Relaxed point defects in Al7BN8 (Cm)

Each is one defect in a periodic cell, named by the atoms that it adds and removes. Nearby atoms may have rearranged, and its site needn't be the most stable one. Unless it was free, the lattice is the bulk crystal's, which may come from another functional.

One interstitial O atom (Al42B6N48O, charge +1, atomic moments summing to 0.7 μB), loosely relaxed in r2SCAN:
97
Lattice="9.7652 0 0.0056 4.8826 -9.1364 0.0028 -0.0178 0 -10.5572" pbc="T T T"
N 3.142 -0.032 -10.554
Al 5.015 -6.122 -10.522
N 12.908 -6.114 -10.533
Al 4.883 -3.082 -10.536
N 8.033 -3.088 -10.55
Al 5.009 -0.021 -10.534
Al 7.373 -7.697 -9.656
Al 12.257 -7.602 -9.651
Al 2.496 -4.625 -9.669
Al 7.397 -4.606 -9.696
N 10.395 -4.626 -9.676
Al 7.37 -1.569 -9.719
Al 2.524 -1.535 -9.69
N 10.428 -1.525 -9.692
N 5.488 -7.678 -9.629
N 10.374 -7.611 -9.628
N 5.521 -4.569 -9.585
N 5.484 -1.573 -9.61
O 8.116 -5.035 -8.076
N 8.129 -1.171 -8.002
Al 9.828 -7.674 -7.86
Al 4.951 -7.614 -7.86
Al 9.893 -4.665 -7.913
Al 10.012 -1.483 -7.912
N 7.921 -7.868 -7.794
N 12.806 -7.42 -7.791
N 3.001 -4.703 -7.799
Al 4.904 -4.623 -7.832
N 7.547 -2.442 -7.849
N 2.985 -1.461 -7.801
Al 4.893 -1.54 -7.844
N 5.726 -9.126 -6.994
Al 7.385 -6.264 -6.998
N 5.558 -6.107 -6.989
N 10.592 -6.144 -7.007
B 12.215 -6.102 -6.997
Al 2.441 -3.09 -6.974
N 10.321 -3.086 -7.039
N 5.549 -0.053 -6.983
B 2.457 -0.023 -6.989
Al 12.254 -8.971 -6.936
N 5.535 -3.101 -6.848
B 6.99 -2.931 -6.595
N 12.732 -6.104 -5.39
N 2.971 -0.038 -5.395
Al 4.864 -6.117 -5.267
N 7.992 -6.113 -5.28
Al 9.871 -6.122 -5.262
N 7.762 -3.067 -5.328
Al 9.71 -3.068 -5.295
Al 0.104 -0.018 -5.257
Al 4.86 -0.033 -5.259
N 3.024 -3.074 -5.231
N 7.987 -0.013 -5.234
Al 4.858 -3.085 -5.114
N 10.364 -7.662 -4.36
N 5.486 -7.613 -4.359
Al 7.365 -7.617 -4.366
N 10.32 -4.565 -4.372
Al 2.438 -1.57 -4.352
N 10.324 -1.577 -4.371
Al 12.244 -7.646 -4.34
Al 7.322 -4.669 -4.324
N 5.451 -4.633 -4.317
Al 12.2 -4.575 -4.343
N 5.452 -1.525 -4.32
Al 7.325 -1.467 -4.296
Al 4.946 -7.649 -2.579
Al 9.825 -7.632 -2.58
Al 9.819 -4.61 -2.581
Al 9.824 -1.541 -2.578
N 12.795 -7.757 -2.521
N 7.911 -7.523 -2.537
N 7.906 -4.737 -2.521
Al 4.933 -4.598 -2.539
N 3.02 -4.47 -2.522
N 3.019 -1.684 -2.523
Al 4.931 -1.556 -2.539
N 7.911 -1.423 -2.507
N 10.589 -3.076 -1.755
N 5.701 -6.126 -1.724
B 7.336 -6.141 -1.719
N 10.424 -6.121 -1.727
Al 12.264 -6.119 -1.695
B 2.452 -3.083 -1.736
N 5.544 -3.077 -1.697
Al 7.386 -3.084 -1.711
N 0.658 -0.026 -1.735
Al 2.496 -0.03 -1.712
N 5.7 -0.02 -1.734
B 7.336 -0.004 -1.713
N 7.863 -6.15 -0.166
N 7.858 -0.009 -0.172
N 3.011 -3.088 -0.135
Al 9.765 -6.128 -0.015
Al 9.927 -3.074 0
Al 9.764 -0.03 -0.016

One interstitial O atom (Al42B6N48O, charge +3, atomic moments summing to 0.7 μB), loosely relaxed in r2SCAN:
97
Lattice="9.7652 0 0.0056 4.8826 -9.1364 0.0028 -0.0178 0 -10.5572" pbc="T T T"
Al 9.874 -9.132 -10.473
Al 14.608 -9.134 -10.488
Al 9.748 -6.084 -10.503
N 12.865 -6.066 -10.49
N 8.006 -3.035 -10.497
Al 9.867 -3.017 -10.467
N 3.105 -0.04 -10.471
Al 4.972 -6.099 -10.44
Al 4.899 -3.047 -10.413
O 3.109 -3.028 -10.082
N 5.473 -7.648 -9.575
N 10.362 -7.573 -9.599
Al 12.239 -7.595 -9.57
N 5.492 -4.566 -9.576
N 10.379 -4.57 -9.62
Al 7.359 -4.543 -9.603
N 5.489 -1.526 -9.572
Al 7.358 -1.531 -9.587
N 10.392 -1.495 -9.592
Al 7.349 -7.698 -9.524
Al 2.48 -4.63 -9.491
Al 2.488 -1.447 -9.458
Al 4.934 -7.596 -7.8
Al 9.824 -7.617 -7.81
N 12.787 -7.486 -7.764
Al 4.954 -4.58 -7.789
Al 9.82 -4.548 -7.821
N 7.914 -4.445 -7.782
N 7.905 -1.628 -7.779
Al 4.949 -1.49 -7.79
Al 9.817 -1.516 -7.812
N 7.911 -7.741 -7.732
N 3.029 -4.722 -7.703
N 3.032 -1.342 -7.674
N 5.685 -9.123 -6.968
Al 7.367 -6.09 -6.955
N 10.571 -6.082 -6.983
B 12.217 -6.123 -6.975
Al 2.499 -3.022 -6.962
N 5.68 -3.031 -6.971
B 7.325 -2.995 -6.993
N 10.428 -3.033 -6.974
B 7.325 -9.112 -6.927
N 10.411 -9.116 -6.935
Al 12.245 -9.126 -6.946
N 5.533 -6.092 -6.938
N 7.853 -2.97 -5.462
N 12.734 -6.153 -5.409
N 7.837 -9.087 -5.337
Al 9.736 -3 -5.282
Al 4.971 -9.102 -5.235
Al 9.735 -9.121 -5.233
N 12.871 -9.122 -5.22
Al 4.871 -6.09 -5.231
N 8.002 -6.081 -5.218
Al 9.855 -6.107 -5.242
N 3.105 -3.036 -5.202
Al 4.99 -3.047 -5.206
Al 12.157 -4.604 -4.641
Al 7.418 -4.5 -4.521
Al 2.433 -1.495 -4.431
Al 7.327 -1.469 -4.365
Al 12.209 -7.658 -4.341
N 5.464 -7.574 -4.291
N 10.329 -7.624 -4.295
Al 7.335 -7.547 -4.31
N 5.518 -4.596 -4.317
N 10.342 -4.525 -4.347
N 5.449 -1.496 -4.306
N 10.334 -1.52 -4.331
N 3.024 -4.85 -2.772
N 7.825 -4.309 -2.691
Al 9.695 -4.53 -2.606
Al 9.722 -1.388 -2.598
N 12.762 -7.785 -2.485
Al 4.903 -7.629 -2.542
Al 9.807 -7.594 -2.528
Al 5.871 -4.627 -2.52
N 2.962 -1.544 -2.534
Al 4.951 -1.53 -2.536
N 7.853 -1.283 -2.494
N 7.893 -7.497 -2.399
N 2.973 -3.938 -1.996
B 2.174 -2.639 -2.033
N 10.546 -2.926 -1.756
N 5.503 -9.119 -1.662
N 10.54 -9.12 -1.685
B 12.19 -9.127 -1.693
N 10.367 -6.017 -1.706
Al 7.323 -9.116 -1.605
Al 12.161 -6.339 -1.566
N 5.781 -6.213 -1.602
N 5.488 -3.051 -1.623
Al 7.39 -2.842 -1.633
B 7.255 -6.523 -1.408
N 12.73 -9.123 -0.08
N 7.864 -6.168 -0.062

One interstitial Fe atom (Al42B6FeN48, charge +2), loosely relaxed in r2SCAN:
97
Lattice="9.7652 0 0.0056 4.8826 -9.1364 0.0028 -0.0178 0 -10.5572" pbc="T T T"
Al -0.011 -0.003 -10.554
N 12.916 -6.092 -10.535
N 8.009 -3.06 -10.471
Al 9.888 -3.052 -10.515
Al 5.013 -0.003 -10.54
Al 7.385 -7.696 -9.692
Al 12.27 -7.574 -9.65
Al 2.493 -4.605 -9.671
Al 7.385 -4.613 -9.665
N 10.392 -4.606 -9.651
Al 2.479 -1.512 -9.661
N 5.507 -7.634 -9.635
N 10.392 -7.595 -9.638
N 5.502 -4.54 -9.65
N 5.485 -1.554 -9.623
Al 7.36 -1.554 -9.629
N 10.361 -1.498 -9.62
N 7.963 -7.957 -7.854
Al 9.88 -7.655 -7.877
Al 4.966 -7.604 -7.871
N 7.993 -4.853 -7.922
Al 4.916 -4.584 -7.925
Al 9.842 -4.63 -7.885
Al 4.899 -1.468 -7.879
N 12.831 -7.456 -7.785
N 3.043 -4.697 -7.801
N 3.009 -1.46 -7.795
Al 9.851 -1.538 -7.846
N 7.905 -1.585 -7.745
Al 7.476 -6.416 -7.104
N 5.612 -6.052 -6.983
N 10.621 -6.12 -7.012
B 12.232 -6.095 -6.991
Al 2.464 -3.081 -6.987
N 10.381 -3.086 -7.009
N 5.721 -2.956 -6.953
B 2.46 -0.081 -7.022
N 0.817 0 -7.012
N 5.554 -0.011 -6.979
Al 12.267 -9.047 -6.942
B 7.234 -2.556 -6.809
Fe 6.816 -4.504 -6.27
N 12.75 -6.074 -5.388
N 7.841 -2.958 -5.399
N 2.976 -0.001 -5.406
Al 9.753 -9.114 -5.265
Al 4.861 -6.106 -5.261
Al 9.903 -6.074 -5.278
N 7.97 -6.037 -5.315
N 3.091 -3.046 -5.251
Al 9.777 -3.021 -5.286
Al 5.005 -9.13 -5.247
N 12.891 -9.112 -5.222
Al 4.927 -2.972 -5.189
N 5.495 -7.577 -4.358
Al 7.365 -7.588 -4.362
N 10.359 -7.609 -4.36
N 5.587 -4.554 -4.429
Al 2.46 -4.537 -4.357
Al 2.474 -1.543 -4.356
Al 12.25 -7.62 -4.336
N 10.323 -4.528 -4.35
N 5.482 -1.462 -4.324
N 10.362 -1.54 -4.349
Al 7.351 -1.415 -4.276
Al 7.479 -4.618 -4.156
Al 4.957 -7.63 -2.573
Al 9.848 -7.596 -2.571
Al 4.972 -4.553 -2.586
N 3.062 -4.462 -2.553
Al 9.847 -1.508 -2.559
N 12.809 -7.749 -2.505
N 7.931 -7.484 -2.539
Al 9.887 -4.569 -2.533
N 3.036 -1.658 -2.525
Al 4.946 -1.52 -2.548
N 7.932 -1.397 -2.477
N 7.973 -4.687 -2.418
N 5.726 -6.085 -1.759
N 5.554 -9.13 -1.709
N 10.601 -9.13 -1.728
B 12.229 -9.13 -1.694
B 7.36 -6.125 -1.691
N 10.455 -6.094 -1.713
Al 12.29 -6.098 -1.698
B 2.464 -3.017 -1.709
N 5.559 -3.045 -1.724
N 10.609 -3.032 -1.719
Al 2.508 -0.006 -1.719
Al 7.397 -3.029 -1.639
N 7.879 -6.146 -0.155
N 2.997 -3.05 -0.136
N 7.875 -0.006 -0.098
Al 5.036 -6.094 0.004
Al 9.784 -6.104 -0.003
Al 4.891 -3.046 -0.008
N 3.158 -0.039 -0.005

One interstitial Fe atom (Al42B6FeN48, charge +4, atomic moments summing to 1.9 μB), loosely relaxed in r2SCAN:
97
Lattice="9.7652 0 0.0056 4.8826 -9.1364 0.0028 -0.0178 0 -10.5572" pbc="T T T"
Al 4.972 -6.131 -10.548
N 12.863 -6.123 -10.545
N 3.079 -0.009 -10.539
Al 9.698 -0.009 -10.549
N 8.076 -3.024 -10.426
Al 2.606 -1.608 -9.836
Al 7.194 -1.485 -9.779
Al 2.496 -4.641 -9.677
Al 7.296 -4.599 -9.695
N 5.375 -1.567 -9.679
N 5.468 -7.676 -9.619
Al 7.338 -7.66 -9.632
N 10.325 -7.583 -9.624
Al 12.215 -7.591 -9.648
N 5.444 -4.56 -9.642
N 10.329 -4.544 -9.607
N 10.313 -1.572 -9.566
Fe 8.998 -2.786 -8.57
N 2.97 -1.794 -8.026
Al 4.914 -7.563 -7.866
Al 4.91 -4.614 -7.871
N 7.996 -4.391 -7.858
Al 4.856 -1.59 -7.889
Al 9.833 -7.689 -7.846
N 12.788 -7.553 -7.802
N 2.985 -4.852 -7.817
Al 9.987 -4.769 -7.794
N 7.749 -1.756 -7.838
Al 1.153 -1.359 -7.794
N 7.922 -7.671 -7.728
N 10.353 -3.029 -7.091
N 10.614 -6.223 -6.959
B 12.242 -6.201 -6.97
N 5.553 -6.068 -7
Al 2.555 -3.272 -6.997
N 5.643 -3.088 -7.008
N 5.503 -0.095 -7.026
Al 7.354 -0.008 -6.975
N 5.815 -8.944 -6.911
Al 7.381 -6.003 -6.95
B 7.196 -3.043 -6.885
B 7.279 -8.606 -6.695
N 7.877 -9.033 -5.379
N 12.756 -6.122 -5.412
N 7.812 -3.036 -5.421
Al 9.779 -9.133 -5.266
Al 4.883 -6.089 -5.263
N 3.091 -3.052 -5.29
Al 9.709 -3.025 -5.295
N 7.99 -0.02 -5.271
Al 4.963 -9.103 -5.218
N 8.003 -6.054 -5.238
Al 9.876 -6.124 -5.224
Al 4.972 -3.055 -5.232
Al 12.255 -7.651 -4.358
Al 2.485 -4.564 -4.386
N 5.485 -4.589 -4.354
N 10.363 -4.535 -4.427
Al 2.483 -1.54 -4.396
N 5.461 -1.504 -4.363
Al 7.332 -1.487 -4.354
N 10.37 -1.534 -4.417
N 5.485 -7.579 -4.325
N 10.379 -7.648 -4.341
Al 7.358 -7.512 -4.284
Al 7.348 -4.581 -4.337
Al 4.932 -7.635 -2.555
Al 9.835 -7.606 -2.569
Al 4.958 -4.577 -2.583
Al 9.825 -4.604 -2.643
N 3.039 -4.464 -2.571
N 3.032 -1.657 -2.558
Al 4.947 -1.538 -2.582
Al 9.826 -1.5 -2.635
N 12.784 -7.763 -2.518
N 7.914 -7.474 -2.484
N 7.92 -4.689 -2.495
N 7.913 -1.405 -2.521
N 10.6 -3.056 -1.875
B 2.476 -3.093 -1.844
B 12.196 -9.117 -1.744
N 5.699 -6.104 -1.726
B 7.317 -6.116 -1.708
N 10.415 -6.074 -1.715
Al 12.257 -6.102 -1.721
N 5.565 -3.055 -1.714
Al 7.399 -3.043 -1.72
N 0.639 -0.032 -1.7
Al 2.479 -0.004 -1.728
N 5.691 -0.002 -1.741
N 2.934 -3.133 -0.25
Al 10.051 -3.081 -0.17
N 12.713 -9.133 -0.126
N 7.844 -6.109 -0.106
Al 9.852 -9.113 -0.008
Al 9.729 -6.103 -0.016
Al 4.845 -3.096 -0.049

One interstitial Fe atom (Al42B6FeN48, atomic moments summing to 2 μB), loosely relaxed in r2SCAN:
97
Lattice="9.7652 0 0.0056 4.8826 -9.1364 0.0028 -0.0178 0 -10.5572" pbc="T T T"
Al 9.91 -9.119 -10.538
Al 5.027 -6.107 -10.54
Al 7.393 -4.623 -9.774
Al 7.393 -1.47 -9.773
Al 2.561 -4.587 -9.695
N 10.478 -4.595 -9.726
Al 2.561 -1.505 -9.695
N 10.479 -1.496 -9.726
Al 7.4 -7.661 -9.646
N 5.514 -7.647 -9.634
N 10.397 -7.579 -9.63
Al 12.283 -7.567 -9.644
N 5.51 -4.544 -9.628
N 5.509 -1.544 -9.627
N 8.158 -4.95 -8.126
N 8.159 -1.141 -8.126
Al 9.985 -4.694 -7.958
Al 9.985 -1.396 -7.957
Al 4.967 -7.587 -7.862
Al 9.849 -7.64 -7.858
N 7.945 -7.834 -7.79
N 12.827 -7.395 -7.787
N 3.028 -4.661 -7.818
Al 4.947 -4.58 -7.84
Fe 8.007 -3.046 -7.832
Al 4.948 -1.511 -7.838
N 3.029 -1.431 -7.818
N 10.317 -3.046 -7.066
N 5.764 -9.092 -7.001
B 7.366 -9.12 -6.996
Al 12.293 -9.045 -7.019
Al 7.411 -6.183 -7.022
N 5.569 -6.077 -6.994
N 10.646 -6.133 -6.999
B 12.249 -6.108 -6.994
Al 2.457 -3.046 -6.999
N 5.568 -0.013 -6.993
N 5.547 -3.044 -6.84
B 7.007 -3.046 -6.382
N 12.761 -6.077 -5.399
N 2.995 -0.015 -5.403
Al 4.999 -9.134 -5.276
Al 4.883 -6.091 -5.281
N 8.002 -6.088 -5.272
Al 9.882 -6.093 -5.274
Al 9.698 -3.045 -5.287
Al 4.883 -0.001 -5.28
N 8.001 -0.003 -5.272
N 3.026 -3.046 -5.245
Al 4.86 -3.045 -5.119
N 7.758 -3.046 -5.085
N 5.502 -7.592 -4.375
Al 7.382 -7.603 -4.39
N 10.385 -7.635 -4.374
Al 12.264 -7.625 -4.388
Al 2.455 -4.552 -4.366
N 10.345 -4.543 -4.381
Al 2.454 -1.54 -4.366
N 10.345 -1.546 -4.381
Al 7.328 -4.678 -4.269
N 5.453 -4.609 -4.32
N 5.453 -1.483 -4.319
Al 7.329 -1.414 -4.268
N 12.812 -7.721 -2.561
Al 4.96 -7.619 -2.599
Al 9.844 -7.607 -2.597
N 7.931 -7.509 -2.563
Al 9.842 -4.589 -2.591
Al 9.843 -1.5 -2.59
N 7.928 -4.734 -2.494
Al 4.939 -4.571 -2.547
N 3.032 -4.44 -2.532
N 3.031 -1.653 -2.532
Al 4.938 -1.519 -2.546
N 7.929 -1.358 -2.493
N 10.603 -3.045 -1.779
N 5.561 -9.125 -1.742
Al 7.397 -9.133 -1.715
N 10.599 -9.124 -1.738
B 12.251 -9.103 -1.73
N 5.716 -6.101 -1.741
B 7.368 -6.126 -1.734
N 10.443 -6.101 -1.74
Al 12.28 -6.096 -1.713
B 2.47 -3.047 -1.749
N 5.568 -3.045 -1.722
Al 7.41 -3.046 -1.735
N 12.769 -9.077 -0.209
N 7.887 -6.152 -0.213
N 3.047 -3.047 -0.167
Al 4.909 -9.132 -0.022
N 8.066 -9.133 0
Al 9.792 -6.096 -0.02
N 12.949 -6.095 0.002
Al 4.927 -3.045 -0.001
N 8.074 -3.046 -0.014
Al 9.962 -3.045 -0.016

One interstitial Fe atom (Al42B6FeN48, charge -2), loosely relaxed in r2SCAN:
97
Lattice="9.7652 0 0.0056 4.8826 -9.1364 0.0028 -0.0178 0 -10.5572" pbc="T T T"
N 8.025 -9.105 -10.549
Al 9.881 -9.097 -10.539
Al 9.739 -6.056 -10.523
Al 9.927 -3.045 -10.501
Al -0.009 -0.017 -10.541
Al 7.326 -4.608 -9.771
Al 2.582 -4.594 -9.665
N 5.443 -4.564 -9.674
N 10.518 -4.589 -9.708
Al 2.565 -1.488 -9.663
N 5.457 -1.524 -9.658
Al 7.341 -1.502 -9.748
N 10.493 -1.491 -9.698
N 5.5 -7.644 -9.631
Al 7.39 -7.621 -9.63
N 10.376 -7.572 -9.625
Al 12.262 -7.584 -9.634
N 8.18 -5.148 -8.265
N 8.119 -1.092 -8.162
Fe 7.928 -3.126 -8.082
Al 4.96 -7.625 -7.856
Al 9.825 -7.582 -7.851
Al 9.886 -4.533 -7.945
Al 9.878 -1.564 -7.932
N 7.921 -7.876 -7.775
N 12.815 -7.378 -7.784
N 3.086 -4.663 -7.801
Al 5.016 -4.56 -7.842
Al 4.999 -1.51 -7.836
N 3.078 -1.433 -7.804
N 10.446 -9.111 -6.991
Al 12.29 -9.035 -7.027
Al 7.415 -6.194 -7.04
N 5.573 -6.098 -6.997
N 10.644 -6.061 -7.015
B 12.246 -6.058 -7.02
Al 2.545 -3.048 -6.955
N 0.861 -0.025 -7.024
B 2.474 -0.038 -7.025
N 10.487 -3.043 -6.925
N 5.583 -3.03 -6.843
B 7.143 -3.095 -6.504
N 12.766 -6.066 -5.38
N 2.995 -0.026 -5.386
Al 9.765 -9.131 -5.282
N 12.893 -9.13 -5.271
Al 4.887 -6.087 -5.289
N 8.016 -6.091 -5.283
Al 9.901 -6.07 -5.288
Al 9.725 -3.045 -5.266
Al 0.129 -0.015 -5.294
N 3.096 -3.044 -5.189
Al 4.93 -3.038 -5.133
N 7.798 -3.036 -5.108
N 5.502 -7.599 -4.384
Al 7.384 -7.604 -4.403
N 10.384 -7.62 -4.375
Al 12.264 -7.619 -4.393
Al 7.354 -4.656 -4.302
N 5.479 -4.613 -4.323
Al 2.47 -4.544 -4.348
N 10.361 -4.548 -4.341
Al 2.466 -1.544 -4.348
N 5.476 -1.466 -4.316
N 10.356 -1.538 -4.34
Al 7.349 -1.425 -4.293
N 12.803 -7.718 -2.562
Al 4.951 -7.627 -2.606
Al 9.835 -7.593 -2.596
N 7.921 -7.508 -2.575
Al 4.943 -4.571 -2.556
Al 9.838 -4.582 -2.562
Al 4.942 -1.51 -2.551
Al 9.839 -1.504 -2.56
N 7.923 -4.729 -2.514
N 3.034 -4.443 -2.51
N 3.031 -1.643 -2.511
N 7.924 -1.352 -2.502
N 5.697 -6.107 -1.758
N 5.544 -9.12 -1.72
Al 7.382 -9.123 -1.702
N 10.583 -9.113 -1.741
B 12.242 -9.099 -1.725
B 7.358 -6.13 -1.747
N 10.422 -6.098 -1.711
Al 12.259 -6.097 -1.699
B 2.464 -3.041 -1.713
N 5.564 -3.041 -1.732
Al 7.409 -3.043 -1.745
N 10.599 -3.041 -1.74
N 7.852 -6.136 -0.254
N 12.746 -9.094 -0.214
N 3.043 -3.037 -0.156
Al 5.015 -6.128 0.002
N 12.927 -6.116 0.004
Al 4.909 -3.039 -0.01
N 8.069 -3.047 -0.04

One interstitial Fe atom (Al42B6FeN48, charge -1, atomic moments summing to 1.1 μB), loosely relaxed in r2SCAN:
97
Lattice="9.7652 0 0.0056 4.8826 -9.1364 0.0028 -0.0178 0 -10.5572" pbc="T T T"
Al 4.906 -3.044 -10.553
Al 9.9 -9.112 -10.537
Al 5.018 -6.114 -10.541
Al 9.941 -3.045 -10.548
Al 7.376 -4.632 -9.769
Al 7.376 -1.462 -9.763
Al 2.565 -4.592 -9.68
N 10.489 -4.593 -9.717
Al 2.565 -1.501 -9.679
N 10.489 -1.497 -9.717
N 5.506 -7.648 -9.63
Al 7.395 -7.648 -9.636
N 10.389 -7.577 -9.627
Al 12.277 -7.579 -9.634
N 5.494 -4.552 -9.634
N 5.493 -1.537 -9.632
N 8.166 -5.056 -8.194
N 8.169 -1.041 -8.187
Al 9.933 -4.655 -7.95
Fe 7.997 -3.049 -7.965
Al 4.955 -7.608 -7.855
Al 9.838 -7.619 -7.852
Al 9.937 -1.434 -7.949
N 7.935 -7.855 -7.781
N 12.817 -7.375 -7.778
N 3.047 -4.655 -7.811
Al 4.972 -4.571 -7.828
Al 4.972 -1.519 -7.826
N 3.048 -1.437 -7.81
N 5.764 -9.117 -7.001
N 10.449 -9.135 -6.988
Al 12.292 -9.04 -7.023
Al 7.409 -6.189 -7.027
N 5.566 -6.092 -6.992
N 10.646 -6.107 -6.999
B 12.247 -6.086 -6.999
Al 2.468 -3.047 -6.985
N 10.349 -3.045 -7.028
B 2.483 -0.006 -7.003
N 5.579 -3.044 -6.845
B 7.102 -3.047 -6.449
N 12.761 -6.072 -5.39
N 2.996 -0.02 -5.396
Al 4.882 -6.091 -5.282
N 8.004 -6.09 -5.273
Al 9.885 -6.084 -5.277
Al 9.688 -3.045 -5.285
Al 0.119 -0.005 -5.282
Al 4.883 0 -5.28
N 8.003 0 -5.272
N 3.052 -3.045 -5.231
Al 4.896 -3.045 -5.138
N 7.775 -3.045 -5.075
N 5.502 -7.596 -4.375
Al 7.382 -7.605 -4.395
N 10.384 -7.629 -4.373
Al 12.264 -7.623 -4.391
Al 2.461 -4.547 -4.361
N 10.352 -4.543 -4.369
Al 2.461 -1.544 -4.36
N 10.352 -1.545 -4.369
Al 7.335 -4.665 -4.282
N 5.458 -4.613 -4.318
N 5.457 -1.478 -4.317
Al 7.334 -1.426 -4.28
N 12.807 -7.716 -2.566
Al 4.955 -7.623 -2.599
Al 9.838 -7.603 -2.597
N 7.926 -7.513 -2.57
Al 9.84 -4.587 -2.584
Al 9.84 -1.503 -2.583
N 7.925 -4.735 -2.497
Al 4.941 -4.57 -2.549
N 3.033 -4.44 -2.523
N 3.031 -1.653 -2.523
Al 4.94 -1.52 -2.548
N 7.926 -1.357 -2.495
N 10.601 -3.045 -1.765
N 5.554 -9.125 -1.733
Al 7.391 -9.132 -1.709
N 10.59 -9.121 -1.741
B 12.246 -9.101 -1.733
N 5.708 -6.104 -1.745
B 7.364 -6.129 -1.738
N 10.437 -6.101 -1.731
Al 12.274 -6.097 -1.707
B 2.467 -3.047 -1.735
N 5.566 -3.045 -1.718
Al 7.41 -3.046 -1.732
N 12.757 -9.076 -0.228
N 7.874 -6.154 -0.234
N 3.049 -3.046 -0.159
N 8.058 -9.124 0.004
Al 9.78 -6.082 -0.002
N 12.942 -6.103 0.006
N 8.07 -3.045 -0.006
Al 0.015 -0.008 -0.007

One interstitial Fe atom (Al42B6FeN48, charge +1, atomic moments summing to 2.8 μB), loosely relaxed in r2SCAN:
97
Lattice="9.7652 0 0.0056 4.8826 -9.1364 0.0028 -0.0178 0 -10.5572" pbc="T T T"
Al 9.919 -9.12 -10.53
Al 5.036 -6.106 -10.534
Al 4.917 -3.045 -10.542
N 8.036 -3.045 -10.505
Al 2.555 -4.589 -9.706
Al 7.4 -4.63 -9.736
N 10.472 -4.601 -9.729
Al 2.556 -1.504 -9.707
Al 7.4 -1.461 -9.735
N 10.473 -1.49 -9.73
Al 7.402 -7.668 -9.645
N 5.516 -7.648 -9.624
N 10.399 -7.577 -9.62
Al 12.284 -7.56 -9.642
N 5.516 -4.545 -9.605
N 5.516 -1.544 -9.605
N 8.161 -4.905 -8.076
N 8.164 -1.184 -8.078
Al 10.027 -4.735 -7.968
Al 10.031 -1.354 -7.967
Al 4.966 -7.575 -7.853
N 7.945 -7.828 -7.786
Al 9.849 -7.652 -7.849
N 12.827 -7.401 -7.782
N 3 -4.663 -7.817
Al 4.907 -4.602 -7.847
Al 4.907 -1.489 -7.847
N 3.001 -1.431 -7.818
Fe 8.241 -3.043 -7.542
N 10.304 -3.045 -7.058
N 5.766 -9.071 -6.984
B 7.363 -9.108 -6.981
Al 12.294 -9.041 -7.008
Al 7.411 -6.187 -7.011
N 10.648 -6.153 -6.983
N 5.568 -6.065 -6.984
B 12.246 -6.119 -6.979
Al 2.453 -3.047 -6.992
N 5.568 -0.026 -6.984
N 5.471 -3.044 -6.841
B 6.843 -3.045 -6.428
N 12.76 -6.078 -5.391
N 2.995 -0.015 -5.397
Al 4.993 -9.119 -5.264
Al 4.885 -6.089 -5.268
N 8 -6.091 -5.264
Al 9.876 -6.108 -5.262
Al 4.885 -0.003 -5.268
N 8 -0.001 -5.264
N 2.995 -3.046 -5.233
N 7.763 -3.046 -5.246
Al 9.764 -3.045 -5.249
Al 4.819 -3.046 -5.082
N 5.506 -7.585 -4.365
Al 7.385 -7.601 -4.375
N 10.388 -7.641 -4.363
Al 12.266 -7.628 -4.372
N 10.338 -4.555 -4.369
N 10.337 -1.535 -4.369
Al 7.339 -4.672 -4.28
Al 2.449 -4.564 -4.35
N 5.464 -4.596 -4.317
Al 2.449 -1.528 -4.349
N 5.463 -1.496 -4.317
Al 7.339 -1.42 -4.279
Al 4.963 -7.618 -2.591
Al 9.847 -7.608 -2.588
Al 9.841 -4.586 -2.574
Al 9.843 -1.503 -2.574
N 12.815 -7.731 -2.546
N 7.933 -7.498 -2.549
N 7.931 -4.707 -2.495
Al 4.95 -4.567 -2.535
N 3.039 -4.44 -2.527
N 3.038 -1.653 -2.527
Al 4.95 -1.523 -2.535
N 7.933 -1.386 -2.495
N 10.603 -3.045 -1.763
N 5.565 -9.124 -1.741
Al 7.402 -9.13 -1.712
N 10.606 -9.126 -1.731
B 12.245 -9.099 -1.722
N 5.723 -6.099 -1.734
B 7.362 -6.13 -1.725
N 10.448 -6.101 -1.739
Al 12.284 -6.099 -1.709
B 2.476 -3.047 -1.741
N 5.57 -3.045 -1.702
Al 7.409 -3.046 -1.693
N 12.772 -9.083 -0.191
N 7.888 -6.146 -0.194
N 3.051 -3.047 -0.158
Al 4.911 -9.123 -0.028
N 8.074 -9.134 0.002
Al 9.793 -6.104 -0.026
N 12.957 -6.094 0.005
Al 9.95 -3.045 -0.004
